Relaxed point defects in K2Sn2Se3 (I213)

Each is one defect in a periodic cell, named by the atoms that it adds and removes. Nearby atoms may have rearranged, and its site needn't be the most stable one. Unless it was free, the lattice is the bulk crystal's, which may come from another functional.

One Se vacancy (K16Se23Sn16, charge +2), relaxed in r2SCAN+rVV10:
55
Lattice="-9.8644 -9.8644 0 -9.8644 0 -9.8644 0 -9.8644 -9.8644" pbc="T T T"
K -19.293 -19.289 -19.295
Sn -12.401 -12.201 -17.473
Se -13.129 -14.771 -17.286
Sn -17.011 -15.985 -17.215
Se -9.488 -7.194 -16.54
K -9.463 -10.205 -15.301
K -10.239 -14.292 -15.159
Se -12.294 -11.59 -14.849
Se -17.331 -13.178 -14.73
K -15.237 -10.386 -14.377
K -5.361 -10.174 -14.4
K -14.332 -14.343 -14.332
Se -14.828 -17.216 -13.012
Sn -12.177 -17.441 -12.462
Sn -12.142 -7.565 -12.499
Se -8.176 -9.823 -12.389
Sn -7.571 -7.16 -12.406
Se -11.576 -14.801 -12.349
Se -11.62 -4.909 -12.294
Sn -7.606 -12.445 -12.241
Sn -12.158 -12.177 -12.191
Sn -17.451 -12.46 -12.12
Se -14.807 -12.378 -11.561
Se -5.023 -12.319 -11.574
K -14.356 -5.39 -10.374
K -14.301 -15.264 -10.271
K -15.204 -9.489 -10.312
K -5.367 -9.414 -10.274
Se -12.344 -8.183 -9.859
Se -7.299 -16.767 -9.848
Se -2.451 -8.141 -9.793
Se -7.391 -6.611 -9.711
K -10.235 -15.268 -9.539
K -9.45 -9.477 -9.445
K -10.39 -5.467 -9.432
Se -9.981 -12.373 -8.184
Se -9.667 -2.561 -8.217
Sn -7.287 -3.511 -7.677
Sn -7.427 -12.625 -7.474
Sn -12.586 -12.22 -7.519
Se -6.699 -10.022 -7.42
Sn -12.567 -7.552 -7.257
Se -3.222 -5.008 -7.334
Sn -2.363 -7.527 -7.17
Sn -7.335 -7.398 -7.145
Se -9.951 -7.363 -6.563
K -10.425 -14.307 -5.312
K -9.469 -10.309 -5.348
Se -7.281 -2.915 -5.13
Se -12.372 -11.55 -4.918
K -4.529 -4.484 -4.446
Se -4.89 -7.466 -3.301
Sn -7.479 -7.201 -2.715
Se -8.139 -9.821 -2.472
Sn -2.363 -2.294 -2.286

One Se vacancy (K16Se23Sn16, charge +1, atomic moments summing to 0.5 μB), relaxed in r2SCAN+rVV10:
55
Lattice="-9.8644 -9.8644 0 -9.8644 0 -9.8644 0 -9.8644 -9.8644" pbc="T T T"
K -19.324 -19.38 -19.288
Sn -12.277 -12.228 -17.53
Se -13.189 -14.747 -17.345
Sn -17.022 -15.9 -17.189
Se -9.517 -7.183 -16.539
K -9.462 -10.196 -15.286
K -10.192 -14.335 -15.161
Se -12.284 -11.628 -14.886
Se -17.286 -13.189 -14.777
K -14.294 -14.352 -14.351
K -15.214 -10.355 -14.445
K -5.356 -10.164 -14.386
Se -14.796 -17.214 -12.998
Sn -12.165 -7.558 -12.526
Sn -7.573 -7.198 -12.465
Sn -12.159 -17.462 -12.431
Se -8.163 -9.847 -12.357
Se -11.544 -14.821 -12.344
Se -11.618 -4.913 -12.315
Sn -17.383 -12.489 -12.167
Sn -7.568 -12.481 -12.203
Sn -12.097 -12.184 -12.234
Se -14.734 -12.367 -11.616
Se -4.969 -12.283 -11.511
K -14.401 -5.411 -10.416
K -14.307 -15.247 -10.282
K -15.207 -9.54 -10.286
K -5.402 -9.379 -10.206
Se -12.362 -8.178 -9.897
Se -7.302 -16.861 -9.818
Se -2.454 -8.127 -9.763
Se -7.448 -6.555 -9.819
K -10.193 -15.283 -9.531
K -9.48 -9.479 -9.43
K -10.437 -5.462 -9.428
Se -9.967 -12.404 -8.171
Se -9.581 -2.65 -8.148
Sn -7.348 -12.563 -7.533
Sn -12.556 -12.188 -7.524
Sn -7.229 -3.849 -7.529
Se -6.838 -9.855 -7.378
Sn -12.685 -7.526 -7.302
Se -3.259 -4.97 -7.33
Sn -7.501 -7.165 -7.199
Sn -2.359 -7.483 -7.137
Se -10.103 -7.429 -6.57
K -10.401 -14.279 -5.328
K -9.454 -10.319 -5.339
Se -7.306 -2.838 -5.029
Se -12.369 -11.541 -4.905
K -4.543 -4.43 -4.428
Se -4.909 -7.436 -3.324
Sn -7.496 -7.216 -2.668
Se -8.109 -9.853 -2.461
Sn -2.342 -2.29 -2.272

One Sn vacancy (K16Se24Sn15, charge -2), relaxed in r2SCAN+rVV10:
55
Lattice="-9.8644 -9.8644 0 -9.8644 0 -9.8644 0 -9.8644 -9.8644" pbc="T T T"
K -19.069 -19.064 -19.043
Sn -12.455 -12.132 -17.447
Se -13.088 -14.791 -17.291
Se -10.512 -7.515 -16.295
K -9.293 -10.319 -15.307
K -10.351 -14.357 -15.244
Se -17.288 -13.107 -14.82
Se -12.256 -11.579 -14.767
K -14.341 -14.339 -14.358
K -15.218 -10.374 -14.355
K -5.431 -10.363 -14.327
Se -14.828 -17.267 -13.112
Sn -12.006 -7.567 -12.584
Sn -12.179 -17.491 -12.489
Sn -7.587 -7.274 -12.475
Se -11.559 -14.819 -12.298
Se -8.148 -9.909 -12.3
Se -11.456 -4.894 -12.334
Sn -17.469 -12.461 -12.172
Sn -12.143 -12.19 -12.143
Sn -7.533 -12.571 -12.037
Se -14.79 -12.283 -11.572
Se -4.86 -12.328 -11.474
K -14.347 -15.235 -10.394
K -14.323 -5.456 -10.367
Se -7.449 -16.387 -10.319
K -5.339 -9.392 -10.279
K -15.303 -9.312 -10.312
Se -12.317 -8.134 -9.878
Se -2.403 -8.149 -9.894
Se -7.364 -6.653 -9.853
K -9.409 -9.396 -9.391
K -10.268 -5.345 -9.383
K -10.324 -15.334 -9.3
Se -9.893 -12.325 -8.159
Se -9.882 -2.408 -8.157
Sn -7.274 -12.48 -7.594
Sn -12.555 -11.977 -7.543
Se -16.353 -10.321 -7.451
Se -3.428 -4.689 -7.472
Sn -7.165 -2.914 -7.494
Se -6.652 -9.853 -7.379
Sn -12.474 -7.56 -7.26
Sn -3.059 -7.454 -7.231
Sn -7.181 -7.199 -7.194
Se -9.842 -7.393 -6.644
K -10.373 -14.352 -5.473
K -9.37 -10.282 -5.337
Se -12.301 -11.485 -4.871
Se -7.422 -3.412 -4.746
K -4.398 -4.42 -4.427
Se -4.716 -7.444 -3.424
Sn -7.466 -7.171 -2.918
Se -8.143 -9.883 -2.4
Sn -2.228 -2.283 -2.253

One interstitial Se atom (K16Se25Sn16, charge -2), relaxed in r2SCAN+rVV10:
57
Lattice="-9.8644 -9.8644 0 -9.8644 0 -9.8644 0 -9.8644 -9.8644" pbc="T T T"
K -19.418 -19.417 -19.131
Sn -16.911 -17.196 -17.085
Se -13.103 -15.364 -17.089
Sn -12.56 -12.452 -17.149
Se -9.672 -7.121 -16.539
K -9.612 -10.175 -15.442
K -10.278 -14.504 -15.204
Se -17.173 -13.02 -14.805
K -15.009 -10.284 -14.52
Se -12.156 -11.721 -14.444
K -14.288 -14.336 -14.272
K -5.431 -10.354 -14.348
Se -14.789 -17.292 -13.14
Sn -12.068 -17.348 -12.719
Sn -12.202 -7.57 -12.636
Se -8.206 -9.84 -12.508
Sn -7.517 -7.211 -12.517
Se -11.575 -4.925 -12.351
Se -11.454 -14.771 -12.299
Sn -7.639 -12.46 -12.168
Sn -17.422 -12.449 -12.173
Sn -12.115 -12.229 -11.894
Se -14.842 -12.373 -11.469
Se -5.001 -12.358 -11.516
K -15.28 -9.419 -10.368
K -14.255 -15.285 -10.314
K -5.084 -9.403 -10.163
Se -2.231 -7.955 -10.165
K -14.225 -5.402 -10.239
Se -12.287 -8.34 -10.072
Se -7.35 -6.631 -9.874
Se -7.272 -16.498 -9.837
K -9.318 -9.41 -9.522
K -10.135 -15.087 -9.443
K -10.409 -5.574 -9.394
Se -9.818 -12.204 -8.13
Se -9.924 -2.701 -8.088
Se -12.974 -14.286 -7.551
Sn -7.222 -12.418 -7.589
Sn -12.453 -11.694 -7.534
Se -16.513 -10.016 -7.453
Sn -7.304 -2.805 -7.543
Se -6.711 -9.803 -7.427
Se -2.946 -9.843 -7.403
Sn -2.461 -7.279 -7.405
Sn -12.558 -8.067 -7.319
Sn -7.32 -7.219 -7.226
Se -9.909 -7.494 -6.697
K -10.329 -14.133 -5.404
K -9.317 -10.275 -5.334
Se -7.384 -3.313 -4.88
Se -12.27 -11.383 -4.77
K -4.389 -4.444 -4.596
Se -4.984 -7.352 -3.312
Sn -7.578 -7.191 -2.581
Se -8.195 -9.827 -2.372
Sn -2.336 -2.299 -2.211

One interstitial Sn atom (K16Se24Sn17, charge +2), loosely relaxed in r2SCAN+rVV10:
57
Lattice="-9.8644 -9.8644 0 -9.8644 0 -9.8644 0 -9.8644 -9.8644" pbc="T T T"
K -19.049 -19.343 -19.223
Sn -12.519 -12.191 -17.43
Sn -16.678 -17.233 -17.163
Se -13.176 -14.789 -17.224
Se -9.429 -7.267 -16.579
K -9.482 -10.258 -15.205
K -10.41 -14.269 -15.143
Se -12.529 -11.576 -14.736
Se -17.5 -13.114 -14.602
K -14.525 -14.428 -14.379
K -5.422 -10.352 -14.261
Sn -15.95 -10.96 -13.791
Se -14.853 -17.299 -13.054
Sn -12.171 -17.294 -12.775
Sn -12.038 -7.633 -12.375
Sn -7.596 -7.227 -12.363
Se -11.713 -14.651 -12.263
Se -8.174 -9.86 -12.285
Se -11.461 -4.977 -12.279
Sn -12.446 -12.125 -12.125
Sn -7.482 -12.449 -12.013
Sn -18.025 -12.815 -11.915
Se -15.234 -12.51 -11.602
Se -4.822 -12.327 -11.462
K -14.316 -15.348 -10.29
K -15.108 -9.582 -10.257
K -14.247 -5.409 -10.323
K -5.28 -9.396 -10.201
Se -2.168 -8.205 -10.201
Se -7.214 -16.652 -9.921
Se -12.305 -8.175 -9.772
K -9.984 -15.146 -9.661
Se -7.384 -6.653 -9.709
K -9.432 -9.432 -9.377
K -10.33 -5.406 -9.272
Se -9.968 -12.342 -8.179
Se -9.875 -2.452 -8.06
Sn -12.617 -12.338 -7.649
Sn -2.035 -7.56 -7.645
Sn -7.412 -12.628 -7.532
Se -16.375 -10.039 -7.371
Se -3.166 -5.165 -7.385
Sn -7.248 -2.781 -7.387
Se -6.839 -10.026 -7.318
Sn -12.574 -7.55 -7.165
Sn -7.367 -7.311 -7.112
Se -9.939 -7.327 -6.482
K -4.27 -9 -5.844
K -10.448 -14.428 -5.429
K -9.686 -10.321 -5.42
Se -12.506 -11.735 -5.032
Se -7.456 -3.297 -4.743
K -4.522 -4.627 -4.435
Se -4.855 -7.642 -3.124
Sn -7.461 -7.31 -2.631
Se -8.259 -10.049 -2.512
Sn -2.254 -2.34 -2.394

One interstitial Sn atom (K16Se24Sn17, charge +1, atomic moments summing to 0.4 μB), loosely relaxed in r2SCAN+rVV10:
57
Lattice="-9.8644 -9.8644 0 -9.8644 0 -9.8644 0 -9.8644 -9.8644" pbc="T T T"
K -19.044 -19.355 -19.232
Sn -12.557 -12.174 -17.422
Sn -16.696 -17.24 -17.167
Se -13.18 -14.794 -17.223
Se -9.448 -7.288 -16.562
K -10.388 -14.246 -15.161
K -9.458 -10.284 -15.188
Se -12.509 -11.573 -14.74
Se -17.536 -13.069 -14.608
K -14.564 -14.414 -14.385
K -5.423 -10.368 -14.256
Sn -15.987 -10.997 -13.831
Se -14.842 -17.307 -13.05
Sn -12.165 -17.294 -12.77
Sn -12.056 -7.648 -12.359
Sn -7.595 -7.249 -12.375
Se -11.703 -14.664 -12.291
Se -8.151 -9.878 -12.258
Se -11.471 -5.013 -12.287
Sn -12.438 -12.125 -12.126
Sn -7.469 -12.481 -11.958
Sn -17.96 -12.793 -11.771
Se -15.162 -12.507 -11.604
Se -4.801 -12.334 -11.448
K -14.313 -15.346 -10.296
K -15.134 -9.587 -10.267
K -14.26 -5.418 -10.315
K -5.294 -9.412 -10.183
Se -2.17 -8.209 -10.192
Se -7.23 -16.652 -9.919
K -10.002 -15.154 -9.664
Se -12.311 -8.194 -9.749
Se -7.391 -6.649 -9.724
K -9.414 -9.434 -9.368
K -10.334 -5.399 -9.279
Se -9.976 -12.344 -8.219
Se -9.943 -2.433 -8.078
Sn -7.356 -12.608 -7.697
Sn -12.59 -12.327 -7.644
Sn -2.047 -7.555 -7.64
Sn -7.297 -2.778 -7.482
Se -16.383 -10.032 -7.37
Se -3.167 -5.159 -7.385
Se -6.835 -9.984 -7.281
Sn -12.569 -7.544 -7.146
Sn -7.354 -7.305 -7.112
Se -9.935 -7.332 -6.47
K -4.266 -8.997 -5.796
K -10.424 -14.413 -5.429
K -9.667 -10.36 -5.44
Se -12.498 -11.747 -5.01
Se -7.447 -3.222 -4.783
K -4.547 -4.606 -4.437
Se -4.86 -7.597 -3.1
Sn -7.485 -7.331 -2.638
Se -8.247 -10.034 -2.516
Sn -2.234 -2.362 -2.38

Se in place of one K atom (K15Se25Sn16, charge +1), loosely relaxed in r2SCAN+rVV10:
56
Lattice="-9.8644 -9.8644 0 -9.8644 0 -9.8644 0 -9.8644 -9.8644" pbc="T T T"
Sn -12.394 -11.992 -17.506
Se -13.096 -14.634 -17.366
Sn -16.997 -17.24 -17.204
Se -9.603 -7.25 -16.308
K -10.356 -14.208 -15.35
K -9.309 -10.261 -15.337
Se -17.241 -13.049 -14.771
Se -12.233 -11.483 -14.822
K -14.3 -14.364 -14.382
K -15.175 -10.373 -14.415
K -5.362 -10.334 -14.188
Se -14.698 -17.272 -12.99
Sn -12.02 -17.37 -12.559
Sn -12.223 -7.685 -12.378
Sn -7.467 -7.162 -12.444
Se -11.414 -14.755 -12.349
Se -8.181 -9.783 -12.323
Se -11.676 -5.059 -12.27
Sn -7.698 -12.436 -12.197
Sn -12.104 -12.134 -12.221
Sn -17.36 -12.724 -12.124
Se -14.752 -12.443 -11.576
Se -5.074 -12.423 -11.467
K -14.219 -15.296 -10.253
K -15.373 -9.583 -10.343
K -14.546 -5.506 -10.259
K -5.247 -9.431 -10.231
Se -7.814 -16.993 -10.031
Se -12.505 -8.214 -9.76
Se -2.141 -8.215 -9.841
Se -7.34 -6.568 -9.801
K -9.472 -9.318 -9.416
K -10.29 -5.271 -9.388
K -10.309 -15.123 -9.338
Se -9.811 -2.212 -8.328
Se -9.977 -12.224 -8.118
Sn -7.332 -12.466 -7.567
Sn -7.265 -2.595 -7.587
Sn -12.603 -12.305 -7.455
Se -6.704 -9.849 -7.393
Se -16.27 -9.879 -7.284
Se -3.134 -5.146 -7.296
Sn -12.567 -7.397 -7.184
Sn -7.256 -7.207 -7.187
Sn -2.301 -7.701 -7.149
Se -9.902 -7.302 -6.595
K -9.592 -10.277 -5.471
K -10.307 -14.283 -5.239
Se -7.422 -3.229 -4.939
Se -12.384 -11.678 -4.825
K -4.545 -4.556 -4.478
Se -5.032 -7.451 -3.188
Sn -7.634 -7.27 -3.026
Se -8.131 -10.02 -2.648
Sn -2.423 -2.437 -2.189
Se -9.478 -8.812 -0.839

Se in place of one K atom (K15Se25Sn16, charge -1), loosely relaxed in r2SCAN+rVV10:
56
Lattice="-9.8644 -9.8644 0 -9.8644 0 -9.8644 0 -9.8644 -9.8644" pbc="T T T"
Sn -18.999 -18.837 -18.817
Sn -12.574 -12.047 -17.272
Se -13.021 -14.724 -17.232
Se -9.897 -7.411 -16.571
K -10.257 -14.259 -15.132
K -9.417 -10.193 -15.13
Se -17.083 -13.157 -14.91
Se -12.228 -11.593 -14.587
K -5.355 -10.237 -14.471
K -14.198 -14.406 -14.276
K -15.143 -10.337 -14.212
Se -14.678 -17.304 -12.983
Sn -12.055 -7.478 -12.452
Sn -7.433 -7.124 -12.41
Se -8.132 -9.734 -12.25
Se -11.413 -4.846 -12.332
Se -11.566 -14.818 -12.195
Sn -17.343 -12.982 -12.247
Sn -7.532 -12.389 -12.215
Sn -12.171 -17.396 -12.073
Sn -12.197 -12.159 -11.968
Se -17.653 -10.333 -11.899
Se -4.929 -12.336 -11.562
Se -14.803 -12.411 -11.46
K -5.423 -9.458 -10.263
K -14.464 -5.415 -10.215
K -14.321 -15.239 -10.111
K -15.073 -9.409 -10.08
Se -7.514 -16.727 -9.999
Se -7.401 -6.555 -9.79
Se -12.222 -8.023 -9.75
Se -2.643 -8.163 -9.533
K -10.263 -15.225 -9.29
K -9.342 -9.289 -9.308
K -10.279 -5.176 -9.334
Se -9.758 -12.252 -8.153
Se -10.029 -2.17 -8.141
Sn -7.119 -12.401 -7.639
Sn -7.327 -2.49 -7.637
Sn -12.406 -12.079 -7.509
Se -16.757 -9.79 -7.398
Se -6.528 -9.778 -7.271
Se -3.159 -4.806 -7.278
Sn -12.339 -7.471 -7.143
Sn -7.089 -7.142 -7.146
Sn -2.645 -7.486 -6.919
Se -9.707 -7.303 -6.513
K -10.189 -14.354 -5.42
K -9.217 -10.304 -5.302
Se -7.323 -3.134 -4.967
Se -12.23 -11.442 -4.919
K -4.452 -4.498 -4.373
Se -4.786 -7.443 -3.052
Sn -7.685 -7.439 -2.664
Se -10.063 -9.155 -2.447
Sn -2.229 -2.205 -2.281

Se in place of one K atom (K15Se25Sn16, charge -2, atomic moments summing to 0.6 μB), loosely relaxed in r2SCAN+rVV10:
56
Lattice="-9.8644 -9.8644 0 -9.8644 0 -9.8644 0 -9.8644 -9.8644" pbc="T T T"
Sn -18.974 -18.88 -18.933
Se -13.028 -14.67 -17.313
Sn -12.471 -12.008 -17.348
Se -9.872 -7.426 -16.628
K -10.182 -14.279 -15.356
K -9.358 -10.211 -15.226
Se -16.957 -13.155 -14.805
Se -12.155 -11.598 -14.69
K -5.448 -10.101 -14.42
K -14.032 -14.404 -14.274
K -15.029 -10.316 -14.128
Se -15.036 -17.109 -12.882
Sn -12.053 -7.383 -12.505
Se -11.269 -14.93 -12.381
Se -11.465 -4.734 -12.357
Sn -7.624 -12.441 -12.273
Sn -7.79 -7.148 -12.346
Se -8.312 -9.821 -12.214
Sn -12.357 -17.368 -12.1
Sn -16.898 -12.979 -12.101
Sn -11.739 -12.295 -12.092
Se -17.604 -10.51 -11.744
Se -5.031 -12.266 -11.563
Se -14.313 -12.329 -11.444
K -14.541 -5.384 -10.27
K -15.014 -9.396 -10.154
K -5.581 -9.402 -10.223
Se -7.572 -16.773 -10.132
K -14.473 -15.187 -10.032
Se -12.203 -7.98 -9.795
Se -7.508 -6.627 -9.684
Se -2.801 -8.07 -9.513
K -10.346 -5.223 -9.415
K -10.308 -15.258 -9.328
K -9.417 -9.386 -9.208
Se -9.927 -2.269 -8.249
Se -9.659 -12.354 -8.018
Sn -7.234 -2.451 -7.722
Sn -7.004 -12.359 -7.516
Sn -12.336 -12.064 -7.451
Se -16.722 -9.746 -7.473
Se -3.106 -4.775 -7.259
Sn -12.466 -7.45 -7.195
Se -6.539 -9.722 -7.133
Sn -7.276 -7.133 -7.041
Sn -2.615 -7.473 -6.898
Se -9.886 -7.48 -6.422
K -10.059 -14.42 -5.366
K -9.206 -10.426 -5.1
Se -7.299 -3.085 -5.052
Se -12.325 -11.358 -4.879
K -4.446 -4.428 -4.381
Se -4.762 -7.381 -3.084
Sn -7.805 -7.752 -2.729
Se -10.309 -9.049 -2.425
Sn -2.316 -2.109 -2.228

Se in place of one Sn atom (K16Se25Sn15, charge +2), relaxed in r2SCAN+rVV10:
56
Lattice="-9.8644 -9.8644 0 -9.8644 0 -9.8644 0 -9.8644 -9.8644" pbc="T T T"
K -19.325 -19.318 -19.339
Sn -12.473 -12.193 -17.443
Se -13.1 -14.799 -17.291
Se -17.133 -17.262 -17.234
Se -9.693 -7.497 -16.523
K -10.342 -14.365 -15.268
K -9.492 -10.355 -15.147
Se -17.285 -13.106 -14.826
Se -12.375 -11.593 -14.833
K -14.377 -14.379 -14.387
K -15.256 -10.339 -14.375
K -5.389 -10.315 -14.316
Se -14.798 -17.279 -13.102
Sn -12.211 -17.453 -12.454
Sn -12.082 -7.561 -12.495
Sn -7.558 -7.203 -12.461
Se -11.579 -14.845 -12.382
Se -11.55 -4.923 -12.361
Se -8.156 -9.858 -12.323
Sn -17.447 -12.477 -12.231
Sn -12.196 -12.218 -12.206
Sn -7.57 -12.458 -12.084
Se -14.837 -12.385 -11.59
Se -4.933 -12.357 -11.54
K -15.141 -9.496 -10.376
K -14.365 -15.263 -10.347
K -5.417 -9.432 -10.322
K -14.323 -5.403 -10.323
Se -12.315 -8.156 -9.89
Se -2.54 -8.174 -9.75
Se -7.396 -6.611 -9.838
Se -7.428 -16.513 -9.705
K -10.314 -15.128 -9.508
K -9.408 -9.39 -9.416
K -10.317 -5.397 -9.433
Se -9.916 -12.283 -8.166
Se -9.778 -2.505 -8.17
Sn -7.255 -12.479 -7.592
Sn -12.502 -12.07 -7.527
Se -16.426 -9.708 -7.462
Se -6.623 -9.867 -7.408
Se -3.277 -4.881 -7.447
Sn -7.27 -2.561 -7.431
Sn -2.475 -7.366 -7.275
Sn -12.486 -7.557 -7.25
Sn -7.236 -7.253 -7.22
Se -9.868 -7.405 -6.601
K -10.312 -14.356 -5.412
K -9.422 -10.321 -5.409
Se -12.334 -11.536 -4.907
Se -7.442 -3.236 -4.89
K -4.484 -4.46 -4.477
Se -4.894 -7.422 -3.275
Se -8.154 -9.781 -2.525
Sn -7.406 -7.265 -2.54
Sn -2.29 -2.303 -2.282

Sn in place of one K atom (K15Se24Sn17, charge +1), relaxed in r2SCAN+rVV10:
56
Lattice="-9.8644 -9.8644 0 -9.8644 0 -9.8644 0 -9.8644 -9.8644" pbc="T T T"
Sn -19.071 -19.078 -19.082
Sn -12.599 -12.021 -17.458
Se -13.098 -14.681 -17.355
Sn -16.941 -16.99 -17.011
Se -9.752 -7.466 -16.587
K -10.37 -14.269 -15.31
K -9.439 -10.305 -15.187
Se -12.361 -11.55 -14.807
Se -17.346 -13.058 -14.694
K -14.403 -14.395 -14.392
K -5.378 -10.327 -14.418
K -15.295 -10.371 -14.279
Se -14.698 -17.339 -13.059
Sn -12.045 -17.485 -12.598
Sn -12.24 -7.616 -12.495
Sn -7.468 -7.227 -12.457
Se -11.544 -14.832 -12.386
Se -11.611 -4.996 -12.372
Sn -7.595 -12.477 -12.25
Se -8.142 -9.848 -12.307
Sn -12.197 -12.217 -12.189
Sn -17.486 -12.58 -12.05
Se -4.976 -12.356 -11.621
Se -14.83 -12.383 -11.537
K -14.266 -15.304 -10.364
K -14.407 -5.394 -10.357
K -15.189 -9.452 -10.324
K -5.274 -9.451 -10.276
Se -2.17 -8.302 -9.923
Se -12.315 -8.141 -9.856
Se -7.454 -16.597 -9.795
Se -7.342 -6.613 -9.831
K -10.295 -15.185 -9.461
K -10.28 -5.276 -9.452
K -9.39 -9.379 -9.386
Se -9.944 -2.169 -8.304
Se -9.859 -12.305 -8.153
Sn -7.314 -2.595 -7.667
Sn -12.489 -12.228 -7.591
Sn -7.253 -12.492 -7.477
Se -16.575 -9.787 -7.476
Se -6.621 -9.862 -7.359
Se -3.182 -5.053 -7.431
Sn -2.565 -7.65 -7.304
Sn -12.5 -7.452 -7.258
Sn -7.222 -7.235 -7.198
Se -9.873 -7.351 -6.606
K -10.324 -14.418 -5.4
K -9.447 -10.275 -5.283
Se -7.425 -3.19 -5.057
Se -12.341 -11.627 -4.972
K -4.536 -4.536 -4.548
Se -5.045 -7.425 -3.216
Sn -7.642 -7.295 -2.605
Sn -2.326 -2.366 -2.343
Se -8.307 -9.922 -2.192
